Relaxed point defects in La2BiO2 (I4/mmm)

Each is one defect in a periodic cell, named by the atoms that it adds and removes. Nearby atoms may have rearranged, and its site needn't be the most stable one. Unless it was free, the lattice is the bulk crystal's, which may come from another functional.

One O vacancy (Bi10La20O19), relaxed in r2SCAN:
49
Lattice="2.0387 -6.1161 7.1196 2.0387 -6.1161 -7.1196 16.3097 -8.1549 0" pbc="T T T"
La 16.133 -12.233 -4.941
La 12.182 -12.241 -4.79
La 4.06 -8.118 -4.762
La 8.153 -8.118 -4.788
O 16.447 -14.148 -3.553
O 10.13 -12.266 -3.561
O 14.263 -12.247 -3.596
O 8.127 -10.172 -3.584
O 10.194 -8.155 -3.56
O 18.351 -16.334 -3.511
O 12.223 -10.224 -3.538
O 6.08 -8.08 -3.549
O 3.936 -5.968 -3.543
La 14.294 -14.266 -2.325
La 10.168 -10.197 -2.333
La 14.284 -10.246 -2.334
La 6.11 -10.13 -2.33
La 6.103 -6.064 -2.334
La 18.335 -14.474 -2.152
Bi 20.282 -20.297 0.03
Bi 16.3 -16.343 0.009
Bi 12.105 -16.218 -0.002
Bi 12.36 -12.324 -0.002
Bi 8.164 -12.199 0.009
Bi 16.545 -12.191 -0.001
Bi 12.145 -8.255 -0.008
Bi 4.183 -8.245 0.03
Bi 8.242 -8.054 -0.008
Bi 3.842 -4.119 -0.001
La 6.293 -10.193 2.179
La 14.273 -14.308 2.332
La 10.244 -10.185 2.33
La 14.306 -10.19 2.343
La 6.081 -6.12 2.343
La 2.056 -6.153 2.357
O 14.299 -12.253 3.536
O 8.163 -10.179 3.523
O 18.49 -16.457 3.576
O 16.345 -14.346 3.571
O 10.203 -12.201 3.581
O 12.296 -10.16 3.559
O 5.979 -8.278 3.567
O 10.194 -8.155 3.583
O 4.075 -6.092 3.609
O 2.039 -4.077 3.557
La 16.316 -12.296 4.79
La 12.258 -12.228 4.787
La 8.132 -8.16 4.795
La 4.091 -7.951 4.968
